Relaxed structures from a DFT study of these cases:
- (1-ethyl-1,4-cyclohexadiene)(ethylbenzene)ruthenium adsorbed on a full inhibitor layer of trimethoxy(propyl)silane (bound by Si(nPr)(OMe)3 → SiC5H13O2* + CH3O*; 1.7 per nm²) on bare TiN(100)
- the reaction [CH3O]* + Ru(PhEt)(Et-chd) → [CH3O]Ru(PhEt)* + Et-chd (Ru(PhEt)(Et-chd) = (1-ethyl-1,4-cyclohexadiene)(ethylbenzene)ruthenium) at a full inhibitor layer of trimethoxy(propyl)silane (bound by Si(nPr)(OMe)3 → SiC5H13O2* + CH3O*; 1.7 per nm²) on bare TiN(100)
- the reaction Ru(PhEt)(Et-chd) → Ru(PhEt)* + Et-chd* (Ru(PhEt)(Et-chd) = (1-ethyl-1,4-cyclohexadiene)(ethylbenzene)ruthenium) at a full inhibitor layer of trimethoxy(propyl)silane (bound by Si(nPr)(OMe)3 → SiC5H13O2* + CH3O*; 1.7 per nm²) on bare TiN(100)
- (1-ethyl-1,4-cyclohexadiene)(ethylbenzene)ruthenium adsorbed on a full inhibitor layer of trimethoxy(propyl)silane (bound by Si(nPr)(OMe)3 → SiC5H13O2* + CH3O*; 1.7 per nm²), less one molecule per cell, on bare TiN(100)
- the reaction Ru(PhEt)(Et-chd) → Ru(PhEt)* + Et-chd* (Ru(PhEt)(Et-chd) = (1-ethyl-1,4-cyclohexadiene)(ethylbenzene)ruthenium) at a full inhibitor layer of trimethoxy(propyl)silane (bound by Si(nPr)(OMe)3 → SiC5H13O2* + CH3O*; 1.7 per nm²), less one molecule per cell, on bare TiN(100)
- the reaction [CH3O]* + Ru(PhEt)(Et-chd) → [CH3O]Ru(PhEt)* + Et-chd (Ru(PhEt)(Et-chd) = (1-ethyl-1,4-cyclohexadiene)(ethylbenzene)ruthenium) at a full inhibitor layer of trimethoxy(propyl)silane (bound by Si(nPr)(OMe)3 → SiC5H13O2* + CH3O*; 1.7 per nm²), less one molecule per cell, on bare TiN(100)

They can include metastable forms and reference structures, such as a clean host or a free molecule. Learned potentials proposed many of the starting structures, and made any amorphous part.

A slab (C34H70N80O9RuSi3Ti80), relaxed in r2SCAN+rVV10 with the first 80 atoms held:
277
Lattice="13.3585 0 0 0 13.3585 0 0 0 30" pbc="T T F"
N 0 0 6
N 6.679 0 6
Ti 4.676 0.668 6
Ti 11.355 0.668 6
N 2.672 1.336 6
N 9.351 1.336 6
Ti 0.668 2.004 6
Ti 7.347 2.004 6
N 5.343 2.672 6
N 12.023 2.672 6
Ti 3.34 3.34 6
Ti 10.019 3.34 6
N 1.336 4.008 6
N 8.015 4.008 6
Ti 6.011 4.676 6
Ti 12.691 4.676 6
N 4.008 5.343 6
N 10.687 5.343 6
Ti 2.004 6.011 6
Ti 8.683 6.011 6
N 0 6.679 6
N 6.679 6.679 6
Ti 4.676 7.347 6
Ti 11.355 7.347 6
N 2.672 8.015 6
N 9.351 8.015 6
Ti 0.668 8.683 6
Ti 7.347 8.683 6
N 5.343 9.351 6
N 12.023 9.351 6
Ti 3.34 10.019 6
Ti 10.019 10.019 6
N 1.336 10.687 6
N 8.015 10.687 6
Ti 6.011 11.355 6
Ti 12.691 11.355 6
N 4.008 12.023 6
N 10.687 12.023 6
Ti 2.004 12.691 6
Ti 8.683 12.691 6
Ti 0 0 8.112
Ti 6.679 0 8.112
N 4.676 0.668 8.112
N 11.355 0.668 8.112
Ti 2.672 1.336 8.112
Ti 9.351 1.336 8.112
N 0.668 2.004 8.112
N 7.347 2.004 8.112
Ti 5.343 2.672 8.112
Ti 12.023 2.672 8.112
N 3.34 3.34 8.112
N 10.019 3.34 8.112
Ti 1.336 4.008 8.112
Ti 8.015 4.008 8.112
N 6.011 4.676 8.112
N 12.691 4.676 8.112
Ti 4.008 5.343 8.112
Ti 10.687 5.343 8.112
N 2.004 6.011 8.112
N 8.683 6.011 8.112
Ti 0 6.679 8.112
Ti 6.679 6.679 8.112
N 4.676 7.347 8.112
N 11.355 7.347 8.112
Ti 2.672 8.015 8.112
Ti 9.351 8.015 8.112
N 0.668 8.683 8.112
N 7.347 8.683 8.112
Ti 5.343 9.351 8.112
Ti 12.023 9.351 8.112
N 3.34 10.019 8.112
N 10.019 10.019 8.112
Ti 1.336 10.687 8.112
Ti 8.015 10.687 8.112
N 6.011 11.355 8.112
N 12.691 11.355 8.112
Ti 4.008 12.023 8.112
Ti 10.687 12.023 8.112
N 2.004 12.691 8.112
N 8.683 12.691 8.112
Ti 3.345 10.002 10.144
N 6.684 0 10.238
Ti 11.345 0.643 10.201
Ti 4.659 0.692 10.229
N 9.348 1.335 10.228
Ti 0.698 1.994 10.199
Ti 7.34 1.996 10.202
N 5.344 2.673 10.243
N 12.037 2.664 10.233
Ti 3.347 3.33 10.219
Ti 10.018 3.333 10.226
N 1.337 4.01 10.232
N 8.001 4.002 10.234
Ti 5.972 4.669 10.212
Ti 12.69 4.696 10.216
N 10.689 5.348 10.229
Ti 2.024 6.028 10.24
Ti 8.689 6.003 10.22
N 0.008 6.675 10.23
N 6.671 6.677 10.23
Ti 4.654 7.353 10.225
Ti 11.365 7.353 10.204
N 9.352 8.021 10.239
Ti 0.663 8.668 10.25
Ti 7.327 8.692 10.226
N 12.023 9.347 10.248
N 5.333 9.354 10.248
Ti 10.044 10.038 10.208
N 1.34 10.688 10.244
N 8.02 10.688 10.229
Ti 12.67 11.342 10.229
Ti 6.006 11.363 10.238
N 4.005 12.017 10.236
Ti 2.019 12.709 10.202
Ti 8.71 12.688 10.21
N 0.002 13.355 10.229
N 2.67 1.34 10.26
N 4.003 5.344 10.265
N 2.67 8.025 10.254
N 10.691 12.022 10.26
Ti 9.457 1.316 12.215
Ti 12.046 2.682 12.208
Ti 1.353 4.003 12.215
Ti 8.038 4.097 12.209
Ti 10.657 5.244 12.208
Ti 6.661 6.661 12.212
Ti 9.24 8.028 12.217
Ti 1.279 10.714 12.222
Ti 8.043 10.702 12.211
Ti 4.014 12.107 12.211
Ti 13.345 13.354 12.212
N 0.653 2.006 12.346
Ti 5.208 2.714 12.281
N 3.319 3.34 12.342
N 6.025 4.672 12.321
Ti 0.087 6.635 12.268
N 4.678 7.366 12.328
Ti 2.626 7.918 12.309
Ti 5.484 9.344 12.302
Ti 12.049 9.464 12.291
N 10.01 10.006 12.327
N 1.997 12.689 12.316
N 8.692 12.697 12.326
Ti 6.675 13.236 12.265
N 4.676 0.664 12.351
N 11.371 0.682 12.356
N 10.023 3.327 12.399
N 12.684 4.657 12.369
N 2.001 5.995 12.407
N 8.677 6.008 12.4
N 0.656 8.692 12.361
N 7.358 8.682 12.412
N 6.017 11.351 12.391
N 12.709 11.369 12.393
Ti 2.628 1.305 12.499
Ti 4.013 5.376 12.485
Ti 10.68 12.015 12.514
N 7.394 2.021 12.647
N 11.295 7.314 12.643
N 3.307 10.115 12.795
Si 7.084 1.856 14.302
Si 11.604 7.383 14.306
O 2.614 1.307 14.403
O 4.183 5.407 14.407
Si 3.507 9.765 14.433
O 10.586 11.959 14.414
O 6.812 0.214 14.499
O 5.633 2.615 14.529
O 13.127 6.718 14.517
H 9.794 1.009 14.607
O 2.688 8.326 14.576
O 11.777 9.011 14.565
O 5.142 9.446 14.561
H 5.698 6.787 14.671
H 1.949 12.5 14.818
H 8.54 7.271 14.9
H 9.44 10.327 14.943
H 0.969 11.047 14.929
H 4.816 0.001 15.035
H 1.869 3.134 15.014
H 6.135 5.094 15.017
H 8.593 11.9 14.959
H 8.702 3.451 15.078
H 12.752 4.744 15.094
H 1.085 5.283 15.121
C 5.314 5.828 15.077
H 0.743 1.767 15.16
C 1.807 2.052 15.24
H 11.132 3.022 15.189
C 9.558 11.404 15.161
H 5.859 11.921 15.194
H 10.331 5.534 15.254
C 0.058 5.58 15.331
C 5.806 12.999 15.333
H 6.985 9.755 15.397
C 8.388 2.472 15.473
C 1.68 11.678 15.484
C 9.608 1.542 15.553
H 4.239 3.599 15.632
H 2.8 6.54 15.562
C 10.483 6.58 15.562
C 5.997 9.394 15.692
H 12.152 10.678 15.667
C 4.928 2.767 15.764
C 9.122 7.225 15.831
C 2.608 7.587 15.791
C 12.249 9.598 15.774
C 2.945 10.876 15.825
C 10.89 2.261 15.941
H 13.294 9.323 15.945
H 11.729 1.564 16
H 4.37 1.862 15.992
H 6.088 8.366 16.047
H 5.108 6.002 16.149
H 1.617 7.714 16.235
H 9.259 8.261 16.159
H 9.758 11.5 16.241
H 3.733 11.562 16.151
H 9.394 0.731 16.256
H 2.111 1.924 16.291
H 13.329 5.842 16.386
H 0.082 12.794 16.439
H 5.993 13.244 16.384
H 7.991 2.67 16.476
H 8.162 5.419 16.539
H 11.044 6.512 16.506
H 3.363 7.936 16.504
H 5.61 10.021 16.502
H 5.638 2.991 16.565
H 11.641 9.259 16.619
H 2.745 10.226 16.689
C 0.981 12.238 16.715
H 10.789 2.77 16.905
H 2.611 4.336 16.913
C 8.338 6.443 16.878
H 7.366 6.892 17.091
H 1.646 12.918 17.256
H 0.564 2.957 17.437
H 0.686 11.441 17.406
C 1.976 4.601 17.749
H 8.894 6.389 17.818
C 0.823 3.811 18.05
H 4.959 4.227 18.17
H 3.14 6.357 18.25
C 2.268 5.763 18.504
H 3.774 1.974 18.583
H 7.413 4.102 18.674
H 1.423 8.721 18.823
H 6.645 2.525 18.93
C 0.033 4.162 19.157
C 5.301 4.208 19.209
C 6.686 3.56 19.283
H 12.535 3.555 19.425
H 5.371 5.253 19.533
C 3.609 2.332 19.597
C 1.523 6.087 19.655
Ru 2.202 3.937 19.819
H 0.024 8.403 19.848
C 1.106 8.55 19.855
C 0.416 5.243 19.99
C 4.293 3.489 20.061
H 2.333 0.69 20.152
H 7.056 3.542 20.311
C 1.82 7.329 20.442
H 2.9 7.501 20.449
H 1.324 9.45 20.431
C 2.983 1.422 20.635
H 13.205 5.453 20.888
H 3.703 0.867 21.262
C 2.157 2.453 21.378
H 1.515 7.183 21.482
C 4.331 3.667 21.569
H 1.184 2.188 21.779
H 4.723 4.656 21.816
C 2.846 3.597 21.852
H 4.941 2.922 22.109
H 2.408 4.226 22.619

A slab (C34H70N80O9RuSi3Ti80), relaxed in r2SCAN+rVV10 with the first 80 atoms held:
277
Lattice="13.3585 0 0 0 13.3585 0 0 0 30" pbc="T T F"
N 0 0 6
N 6.679 0 6
Ti 4.676 0.668 6
Ti 11.355 0.668 6
N 2.672 1.336 6
N 9.351 1.336 6
Ti 0.668 2.004 6
Ti 7.347 2.004 6
N 5.343 2.672 6
N 12.023 2.672 6
Ti 3.34 3.34 6
Ti 10.019 3.34 6
N 1.336 4.008 6
N 8.015 4.008 6
Ti 6.011 4.676 6
Ti 12.691 4.676 6
N 4.008 5.343 6
N 10.687 5.343 6
Ti 2.004 6.011 6
Ti 8.683 6.011 6
N 0 6.679 6
N 6.679 6.679 6
Ti 4.676 7.347 6
Ti 11.355 7.347 6
N 2.672 8.015 6
N 9.351 8.015 6
Ti 0.668 8.683 6
Ti 7.347 8.683 6
N 5.343 9.351 6
N 12.023 9.351 6
Ti 3.34 10.019 6
Ti 10.019 10.019 6
N 1.336 10.687 6
N 8.015 10.687 6
Ti 6.011 11.355 6
Ti 12.691 11.355 6
N 4.008 12.023 6
N 10.687 12.023 6
Ti 2.004 12.691 6
Ti 8.683 12.691 6
Ti 0 0 8.112
Ti 6.679 0 8.112
N 4.676 0.668 8.112
N 11.355 0.668 8.112
Ti 2.672 1.336 8.112
Ti 9.351 1.336 8.112
N 0.668 2.004 8.112
N 7.347 2.004 8.112
Ti 5.343 2.672 8.112
Ti 12.023 2.672 8.112
N 3.34 3.34 8.112
N 10.019 3.34 8.112
Ti 1.336 4.008 8.112
Ti 8.015 4.008 8.112
N 6.011 4.676 8.112
N 12.691 4.676 8.112
Ti 4.008 5.343 8.112
Ti 10.687 5.343 8.112
N 2.004 6.011 8.112
N 8.683 6.011 8.112
Ti 0 6.679 8.112
Ti 6.679 6.679 8.112
N 4.676 7.347 8.112
N 11.355 7.347 8.112
Ti 2.672 8.015 8.112
Ti 9.351 8.015 8.112
N 0.668 8.683 8.112
N 7.347 8.683 8.112
Ti 5.343 9.351 8.112
Ti 12.023 9.351 8.112
N 3.34 10.019 8.112
N 10.019 10.019 8.112
Ti 1.336 10.687 8.112
Ti 8.015 10.687 8.112
N 6.011 11.355 8.112
N 12.691 11.355 8.112
Ti 4.008 12.023 8.112
Ti 10.687 12.023 8.112
N 2.004 12.691 8.112
N 8.683 12.691 8.112
Ti 3.344 10.002 10.139
N 6.684 0.002 10.24
Ti 11.345 0.642 10.2
Ti 4.661 0.693 10.23
N 9.346 1.335 10.232
Ti 0.699 1.994 10.199
Ti 7.338 1.995 10.184
N 5.346 2.672 10.247
N 12.037 2.664 10.232
Ti 3.349 3.331 10.22
Ti 10.017 3.332 10.224
N 1.338 4.01 10.231
N 8 4 10.238
Ti 5.972 4.668 10.214
Ti 12.691 4.697 10.214
N 10.688 5.348 10.228
Ti 2.025 6.028 10.24
Ti 8.688 6.004 10.219
N 0.008 6.676 10.23
N 6.67 6.677 10.231
Ti 4.653 7.353 10.225
Ti 11.365 7.354 10.202
N 9.351 8.021 10.239
Ti 7.326 8.692 10.226
N 12.023 9.347 10.249
N 5.332 9.355 10.249
Ti 10.044 10.039 10.209
N 1.341 10.688 10.245
N 8.02 10.688 10.229
Ti 12.669 11.343 10.23
Ti 6.005 11.364 10.238
N 4.005 12.017 10.236
Ti 2.018 12.709 10.202
Ti 8.708 12.69 10.211
N 0.001 13.355 10.229
N 2.671 1.34 10.261
N 4.003 5.344 10.265
N 2.67 8.026 10.254
Ti 0.663 8.668 10.251
N 10.69 12.023 10.262
Ti 9.456 1.317 12.22
Ti 12.048 2.684 12.203
Ti 1.354 4.004 12.214
Ti 8.037 4.093 12.215
Ti 10.656 5.245 12.205
Ti 6.661 6.66 12.213
Ti 9.238 8.027 12.216
Ti 1.28 10.714 12.224
Ti 8.042 10.703 12.212
Ti 4.013 12.105 12.212
Ti 13.343 13.353 12.212
N 4.676 0.664 12.35
N 0.654 2.006 12.346
Ti 5.209 2.714 12.288
N 3.321 3.339 12.344
N 6.025 4.671 12.323
Ti 0.086 6.634 12.268
N 4.678 7.368 12.327
Ti 2.626 7.917 12.311
Ti 5.483 9.345 12.304
Ti 12.048 9.465 12.291
N 10.009 10.006 12.326
N 1.996 12.689 12.316
N 8.69 12.699 12.326
Ti 6.673 13.237 12.27
N 11.369 0.683 12.357
N 10.026 3.332 12.389
N 12.685 4.657 12.363
N 2 5.995 12.408
N 8.676 6.007 12.4
N 0.656 8.692 12.363
N 7.356 8.682 12.412
N 6.016 11.352 12.388
N 12.708 11.369 12.396
Ti 2.629 1.304 12.498
Ti 4.013 5.376 12.485
Ti 10.677 12.019 12.518
N 11.292 7.315 12.64
N 7.412 2.028 12.698
N 3.304 10.118 12.806
Si 7.067 1.835 14.342
Si 11.592 7.382 14.305
O 2.62 1.298 14.402
O 4.184 5.413 14.404
Si 3.503 9.757 14.442
O 10.559 11.955 14.416
O 6.78 0.188 14.493
O 5.61 2.595 14.54
O 13.106 6.7 14.523
H 10.102 1.968 14.568
O 2.696 8.309 14.571
O 11.778 9.008 14.564
O 5.142 9.454 14.565
H 5.704 6.785 14.675
H 8.522 7.348 14.927
H 0.967 11.055 14.924
H 8.549 11.79 14.877
H 1.955 12.505 14.854
H 1.792 3.081 15.038
H 6.135 5.09 15.006
H 9.496 10.279 14.979
H 4.782 13.357 15.034
H 12.686 4.727 15.073
H 1.029 5.23 15.121
C 5.317 5.826 15.075
C 9.536 11.37 15.146
H 0.732 1.663 15.174
H 10.265 5.557 15.241
H 5.803 11.898 15.162
C 1.784 1.994 15.251
C 0.007 5.547 15.325
C 5.768 12.974 15.321
H 6.996 9.683 15.399
C 9.654 1.715 15.54
H 2.751 6.518 15.549
C 1.675 11.67 15.501
H 9.562 0.627 15.554
C 8.277 2.377 15.646
H 8.38 3.47 15.587
H 4.174 3.574 15.592
C 10.454 6.595 15.557
C 5.991 9.378 15.7
H 12.134 10.672 15.677
C 4.906 2.789 15.77
C 9.119 7.283 15.847
C 2.57 7.566 15.779
C 12.245 9.593 15.776
C 2.932 10.855 15.841
H 13.295 9.331 15.941
H 4.399 1.871 16.065
H 5.113 5.992 16.148
H 6.028 8.354 16.075
H 1.57 7.707 16.195
H 9.296 8.315 16.17
H 3.721 11.53 16.185
H 9.674 11.536 16.226
H 2.1 1.867 16.298
H 13.275 5.799 16.383
H 5.966 13.197 16.375
H 11.597 1.685 16.505
H 5.608 3.102 16.546
H 11.021 6.503 16.496
H 3.312 7.898 16.515
H 5.636 10.04 16.496
H 0.068 12.77 16.464
H 7.843 2.174 16.636
C 10.624 2.167 16.626
H 10.776 3.251 16.592
H 8.084 5.524 16.573
H 11.646 9.239 16.621
H 2.719 10.195 16.695
C 0.962 12.202 16.737
C 8.326 6.534 16.912
H 2.535 4.285 16.965
H 7.387 7.034 17.158
H 1.622 12.864 17.305
H 0.546 2.812 17.432
H 0.656 11.389 17.403
H 10.243 1.917 17.62
C 1.845 4.54 17.761
H 8.906 6.442 17.835
C 0.724 3.697 18.028
H 4.758 4.208 18.194
H 2.871 6.386 18.252
C 2.028 5.745 18.486
H 0.98 8.64 18.623
H 7.214 4.176 18.681
H 3.646 1.96 18.764
H 6.489 2.605 19.059
C 13.224 4.023 19.088
C 5.105 4.269 19.23
H 12.395 3.371 19.334
C 6.507 3.662 19.337
H 5.15 5.335 19.48
C 1.202 6.06 19.581
H 12.903 8.265 19.578
C 0.611 8.49 19.642
C 3.464 2.383 19.75
Ru 2.013 3.96 19.853
C 0.144 5.152 19.902
C 4.116 3.586 20.133
H 0.729 9.428 20.186
C 1.37 7.35 20.328
H 2.226 0.753 20.408
H 6.887 3.728 20.359
H 2.434 7.598 20.388
C 2.856 1.53 20.844
H 12.879 5.355 20.766
H 1.013 7.228 21.353
H 3.586 1.037 21.51
C 2.001 2.587 21.514
C 4.14 3.871 21.624
H 4.504 4.886 21.802
H 1.034 2.325 21.931
C 2.656 3.781 21.907
H 4.767 3.183 22.218
H 2.198 4.449 22.628

A slab (C18H48N80O9Si3Ti80), relaxed in r2SCAN+rVV10 with the first 80 atoms held:
238
Lattice="13.3585 0 0 0 13.3585 0 0 0 25" pbc="T T F"
N 0 0 6
N 6.679 0 6
Ti 4.676 0.668 6
Ti 11.355 0.668 6
N 2.672 1.336 6
N 9.351 1.336 6
Ti 0.668 2.004 6
Ti 7.347 2.004 6
N 5.343 2.672 6
N 12.023 2.672 6
Ti 3.34 3.34 6
Ti 10.019 3.34 6
N 1.336 4.008 6
N 8.015 4.008 6
Ti 6.011 4.676 6
Ti 12.691 4.676 6
N 4.008 5.343 6
N 10.687 5.343 6
Ti 2.004 6.011 6
Ti 8.683 6.011 6
N 0 6.679 6
N 6.679 6.679 6
Ti 4.676 7.347 6
Ti 11.355 7.347 6
N 2.672 8.015 6
N 9.351 8.015 6
Ti 0.668 8.683 6
Ti 7.347 8.683 6
N 5.343 9.351 6
N 12.023 9.351 6
Ti 3.34 10.019 6
Ti 10.019 10.019 6
N 1.336 10.687 6
N 8.015 10.687 6
Ti 6.011 11.355 6
Ti 12.691 11.355 6
N 4.008 12.023 6
N 10.687 12.023 6
Ti 2.004 12.691 6
Ti 8.683 12.691 6
Ti 0 0 8.112
Ti 6.679 0 8.112
N 4.676 0.668 8.112
N 11.355 0.668 8.112
Ti 2.672 1.336 8.112
Ti 9.351 1.336 8.112
N 0.668 2.004 8.112
N 7.347 2.004 8.112
Ti 5.343 2.672 8.112
Ti 12.023 2.672 8.112
N 3.34 3.34 8.112
N 10.019 3.34 8.112
Ti 1.336 4.008 8.112
Ti 8.015 4.008 8.112
N 6.011 4.676 8.112
N 12.691 4.676 8.112
Ti 4.008 5.343 8.112
Ti 10.687 5.343 8.112
N 2.004 6.011 8.112
N 8.683 6.011 8.112
Ti 0 6.679 8.112
Ti 6.679 6.679 8.112
N 4.676 7.347 8.112
N 11.355 7.347 8.112
Ti 2.672 8.015 8.112
Ti 9.351 8.015 8.112
N 0.668 8.683 8.112
N 7.347 8.683 8.112
Ti 5.343 9.351 8.112
Ti 12.023 9.351 8.112
N 3.34 10.019 8.112
N 10.019 10.019 8.112
Ti 1.336 10.687 8.112
Ti 8.015 10.687 8.112
N 6.011 11.355 8.112
N 12.691 11.355 8.112
Ti 4.008 12.023 8.112
Ti 10.687 12.023 8.112
N 2.004 12.691 8.112
N 8.683 12.691 8.112
N 6.684 0.005 10.242
Ti 11.344 0.644 10.202
Ti 4.659 0.696 10.232
N 9.345 1.336 10.234
Ti 0.699 1.993 10.199
Ti 7.34 1.996 10.175
N 12.037 2.665 10.232
Ti 3.348 3.327 10.224
Ti 10.017 3.331 10.223
N 1.338 4.008 10.231
N 8.001 3.999 10.24
Ti 5.974 4.668 10.215
Ti 12.691 4.697 10.217
N 10.688 5.347 10.232
Ti 2.023 6.022 10.238
Ti 8.688 6.005 10.222
N 0.005 6.674 10.228
N 6.673 6.676 10.23
Ti 4.658 7.348 10.219
Ti 11.363 7.353 10.186
N 2.669 8.019 10.244
N 9.355 8.02 10.239
Ti 0.658 8.664 10.244
Ti 7.334 8.69 10.227
N 12.021 9.346 10.241
N 5.34 9.354 10.242
Ti 3.343 10.003 10.199
Ti 10.041 10.036 10.209
N 1.334 10.69 10.234
N 8.021 10.689 10.229
Ti 12.665 11.343 10.225
Ti 6.011 11.37 10.233
N 4.006 12.023 10.227
Ti 2.018 12.714 10.202
Ti 8.708 12.692 10.214
N 0 13.355 10.23
N 2.67 1.341 10.265
N 5.348 2.673 10.25
N 4.004 5.341 10.265
N 10.688 12.023 10.262
Ti 9.457 1.318 12.225
Ti 12.048 2.684 12.203
Ti 1.355 4.002 12.215
Ti 8.038 4.093 12.217
Ti 10.658 5.252 12.211
Ti 6.663 6.661 12.214
Ti 9.242 8.021 12.222
Ti 1.263 10.714 12.199
Ti 8.044 10.702 12.214
Ti 4.015 12.12 12.197
Ti 13.342 13.353 12.215
N 0.652 2.003 12.34
Ti 5.21 2.714 12.295
N 6.026 4.671 12.324
Ti 0.088 6.631 12.266
N 4.681 7.367 12.321
Ti 2.628 7.913 12.285
Ti 5.482 9.349 12.283
Ti 12.038 9.463 12.284
N 10.01 10.003 12.325
N 1.997 12.68 12.335
N 8.688 12.7 12.331
Ti 6.678 13.239 12.274
N 4.674 0.671 12.357
N 11.369 0.683 12.357
N 3.321 3.337 12.351
N 10.029 3.335 12.383
N 12.686 4.658 12.369
N 2 5.99 12.405
N 8.677 6.006 12.403
N 0.654 8.691 12.354
N 7.36 8.682 12.416
N 6.014 11.358 12.378
N 12.703 11.366 12.392
Ti 2.62 1.308 12.526
Ti 4.014 5.376 12.483
Ti 10.674 12.017 12.515
N 3.321 10.062 12.643
N 7.417 2.035 12.719
N 11.295 7.311 12.679
Si 11.647 7.42 14.331
Si 3.435 9.835 14.316
O 2.554 1.335 14.429
Si 7.065 1.836 14.36
O 4.197 5.446 14.399
O 10.572 11.941 14.413
O 6.767 0.187 14.494
H 10.099 2.118 14.537
O 13.159 6.729 14.548
O 11.858 9.056 14.535
O 5.613 2.605 14.567
H 5.732 6.81 14.642
O 2.677 8.384 14.57
O 5.066 9.591 14.56
H 9.364 10.32 14.825
H 8.614 7.429 14.863
H 1.945 3.236 14.969
H 6.155 5.113 14.976
H 1.649 11.28 15.005
H 4.782 0.109 15.087
H 0.697 1.974 15.082
H 12.788 4.742 15.072
H 1.119 5.291 15.138
C 5.343 5.854 15.051
H 5.693 11.936 15.116
H 8.612 11.92 15.071
H 3.125 12.147 15.081
C 1.774 2.17 15.213
C 9.558 11.356 15.156
H 9.594 0.617 15.294
C 0.086 5.575 15.34
H 10.331 5.633 15.344
C 5.742 13.003 15.326
H 6.913 9.337 15.382
H 0.321 9.472 15.411
H 12.443 10.776 15.441
C 2.687 11.18 15.362
C 9.671 1.696 15.457
C 12.621 9.705 15.548
H 4.187 3.619 15.607
H 2.886 6.628 15.596
C 10.508 6.687 15.611
C 8.287 2.318 15.675
H 8.367 3.413 15.721
C 5.873 9.378 15.71
C 4.912 2.831 15.795
C 9.165 7.392 15.814
C 2.614 7.662 15.802
H 4.397 1.923 16.107
H 5.155 6.03 16.125
H 9.34 8.431 16.11
H 1.599 7.724 16.2
H 5.616 8.434 16.194
H 9.825 11.31 16.224
H 2.01 2.047 16.281
H 11.616 1.498 16.394
H 13.337 5.811 16.402
H 5.755 10.196 16.424
H 5.986 13.163 16.382
H 8.068 5.671 16.541
H 3.308 8.083 16.535
H 12.297 9.374 16.541
H 7.886 2.006 16.65
C 10.649 1.965 16.593
H 5.617 3.153 16.567
H 11.048 6.655 16.567
H 10.81 3.04 16.725
C 8.304 6.689 16.856
C 2.662 11.05 16.888
H 7.36 7.211 17.022
H 2.134 10.137 17.179
H 0.968 12.368 17.173
H 3.681 10.948 17.277
H 2.527 13.171 17.288
H 10.271 1.569 17.538
C 1.99 12.254 17.54
H 8.827 6.628 17.814
H 1.955 12.16 18.627
